Relaxed structures: P63/mmc Os(10-11) on Fd-3m MgAl2O4(111)

4 cells of Os(10-11) on 2 of MgAl2O4(111), with [1-210] along [1-10]; the film is strained by +4.5% and +0.4% in the plane and −1.4% along its normal. The learned potential PET-MAD placed the film on the substrate, for up to three pairs of terminations. DFT then relaxed up to 6 Å on each side of the interface, with the rest of the substrate held and the rest of the film rigid, and the same atoms of each slab alone.

The interface (Al32Mg16O64Os48), relaxed in r2SCAN+rVV10:
160
Lattice="-2.8502 4.9368 0 -8.5507 -4.9368 0 0 0 43.2" pbc="T T F"
Al -5.713 3.282 6.607
Mg -5.799 -3.348 6.986
Mg -2.748 1.707 7.061
O -4.177 -2.411 7.408
O -2.879 -0.136 7.39
O -4.407 2.514 7.396
O -9.865 -2.407 7.733
O -7.181 -2.414 7.688
O -8.531 -0.075 7.691
O -5.688 0.008 7.724
O -2.866 4.926 7.716
Al -8.509 -3.26 8.588
Al -9.927 -0.804 8.587
Al -7.168 -0.848 8.557
Al -4.369 -0.79 8.694
Al -1.313 -0.759 8.721
Al -5.72 1.55 8.696
O -2.849 -1.643 9.482
O -8.523 -1.63 9.666
O -7.317 -4.224 9.815
O -5.647 -1.461 9.827
O -1.308 0.702 9.822
O -6.938 0.78 9.829
O -4.382 0.762 9.766
O -2.896 3.453 9.822
Mg -5.743 -3.316 10.396
Mg -2.808 1.669 10.445
Al -8.542 -4.932 10.997
Al -5.72 -0.011 11.018
Mg -2.849 -1.645 11.51
Mg -8.552 -1.647 11.559
O -8.551 -3.468 12.24
O -10.129 -0.734 12.24
O -6.972 -0.734 12.24
O -4.429 -0.734 12.24
O -1.272 -0.734 12.24
O -5.7 1.469 12.24
O -5.7 -3.291 12.365
O -2.85 1.646 12.365
Al -7.126 -4.114 13.341
Al -5.7 -1.646 13.341
Al -7.126 0.823 13.341
Al -4.275 0.823 13.341
Al -1.425 0.823 13.341
Al -2.85 3.291 13.341
O -5.7 0 14.317
O 0 0 14.317
O -6.972 -2.557 14.442
O -4.429 -2.557 14.442
O -8.551 0.177 14.442
O -2.85 0.177 14.442
O -4.122 2.38 14.442
O -1.578 2.38 14.442
Mg -8.551 -1.646 15.086
Mg -2.85 -1.646 15.086
Al -5.7 -3.291 15.668
Al -2.85 1.646 15.668
Mg -5.7 0 16.25
Mg 0 0 16.25
O -6.972 -4.026 16.894
O -5.701 -1.823 16.894
O -7.279 0.911 16.894
O -4.122 0.911 16.894
O -1.578 0.911 16.894
O -2.85 3.114 16.894
O -8.551 -1.646 17.019
O -2.85 -1.646 17.019
Al -7.126 -2.468 17.995
Al -4.275 -2.468 17.995
Al -8.551 0 17.995
Al -2.85 0 17.995
Al -4.275 2.468 17.995
Al -1.425 2.468 17.995
O -5.7 -3.291 18.971
O -2.85 1.646 18.971
O -8.551 -3.114 19.096
O -9.823 -0.911 19.096
O -7.279 -0.911 19.096
O -4.122 -0.911 19.096
O -1.578 -0.911 19.096
O -5.7 1.822 19.096
Mg -5.699 0.001 19.595
Mg -0.006 -0.004 19.863
Al -8.613 -1.681 20.345
Al -5.654 3.317 20.275
Mg -5.743 -3.313 20.882
Mg -2.825 1.658 20.909
O -6.964 2.559 21.416
O -2.79 -0.167 21.539
O -5.696 0 21.484
O -4.387 2.602 21.537
O -7.349 -2.43 21.579
O -8.63 -0.209 21.58
O -9.85 -2.392 21.729
O -0.013 -0.003 21.903
Al -7.132 -0.826 22.438
Al -4.243 -0.839 22.444
Al -5.693 1.677 22.443
Al -8.587 -3.307 22.901
Al -10.011 -0.838 22.9
Al -1.432 -0.823 22.879
O -5.71 -1.475 23.445
O -6.978 0.726 23.446
O -4.453 0.714 23.485
O -5.762 3.248 23.593
O -7.195 -4.147 23.925
O -8.552 -1.64 23.854
O -1.327 0.757 23.989
O -2.862 3.421 23.991
Mg -8.386 1.736 24.148
Mg -3.005 1.565 24.301
Al -5.742 -0.028 24.49
Os -8.542 -1.626 26.041
Os -7.172 -4.125 26.089
Os -3.672 -0.542 26.248
Os -5.175 2.058 26.242
Os -1.299 0.87 26.31
Os -2.759 3.399 26.309
Os -4.901 -2.808 26.639
Os -6.332 -0.344 26.712
Os -3.36 1.373 28.044
Os -7.024 -2.426 28.129
Os -1.93 -1.099 28.088
Os -8.478 0.095 28.128
Os -9.663 -2.269 28.335
Os -8.256 -4.75 28.385
Os -4.617 -1.036 28.547
Os -6.073 1.486 28.546
Os -5.259 -3.018 30.199
Os -6.676 -0.544 30.189
Os -1.68 0.714 30.155
Os -3.087 3.152 30.156
Os -7.934 -2.917 30.524
Os -9.36 -0.448 30.524
Os -4.349 0.8 30.53
Os -2.909 -1.661 30.55
Os -8.533 -4.907 32.208
Os -9.958 -2.439 32.208
Os -4.97 -1.205 32.208
Os -6.395 1.264 32.208
Os -6.229 -3.578 32.568
Os -7.654 -1.11 32.568
Os -2.666 0.124 32.568
Os -4.091 2.593 32.568
Os -8.244 -3.096 34.298
Os -3.256 -1.861 34.298
Os -9.669 -0.627 34.298
Os -4.681 0.607 34.298
Os -5.938 -1.766 34.631
Os -0.95 -0.531 34.631
Os -7.363 0.703 34.631
Os -2.375 1.937 34.631
Os -6.625 -3.808 36.274
Os -8.051 -1.339 36.274
Os -3.063 -0.105 36.274
Os -4.488 2.363 36.274
Os -9.252 -3.679 36.566
Os -4.264 -2.445 36.566
Os -10.678 -1.211 36.566
Os -5.69 0.023 36.566

The strained slab of P63/mmc Os(10-11) alone (Os48), relaxed in r2SCAN+rVV10:
48
Lattice="-2.8502 4.9368 0 -8.5507 -4.9368 0 0 0 24" pbc="T T F"
Os -7.286 -4.189 6.816
Os -8.711 -1.721 6.816
Os -3.723 -0.487 6.816
Os -5.148 1.982 6.816
Os -4.921 -2.824 7.124
Os -6.346 -0.355 7.124
Os -1.358 0.879 7.124
Os -2.783 3.347 7.124
Os -7.008 -2.383 8.733
Os -2.02 -1.149 8.733
Os -8.433 0.085 8.733
Os -3.445 1.32 8.733
Os -8.267 -4.755 9.08
Os -9.692 -2.287 9.08
Os -4.704 -1.053 9.08
Os -6.129 1.416 9.08
Os -5.291 -3.037 10.806
Os -6.716 -0.569 10.806
Os -1.728 0.665 10.806
Os -3.153 3.133 10.806
Os -7.967 -2.937 11.157
Os -2.979 -1.703 11.157
Os -9.392 -0.469 11.157
Os -4.404 0.766 11.157
Os -5.01 -1.229 12.838
Os -0.022 0.005 12.838
Os -6.435 1.239 12.838
Os -1.447 2.473 12.838
Os -6.269 -3.603 13.198
Os -7.695 -1.135 13.198
Os -2.707 0.1 13.198
Os -4.132 2.568 13.198
Os -8.284 -3.12 14.928
Os -3.296 -1.886 14.928
Os -9.71 -0.652 14.928
Os -4.722 0.582 14.928
Os -5.978 -1.79 15.261
Os -0.99 -0.556 15.261
Os -7.403 0.678 15.261
Os -2.415 1.912 15.261
Os -6.666 -3.832 16.904
Os -8.091 -1.364 16.904
Os -3.103 -0.13 16.904
Os -4.528 2.339 16.904
Os -4.305 -2.47 17.196
Os -5.73 -0.001 17.196
Os -0.742 1.233 17.196
Os -2.167 3.701 17.196
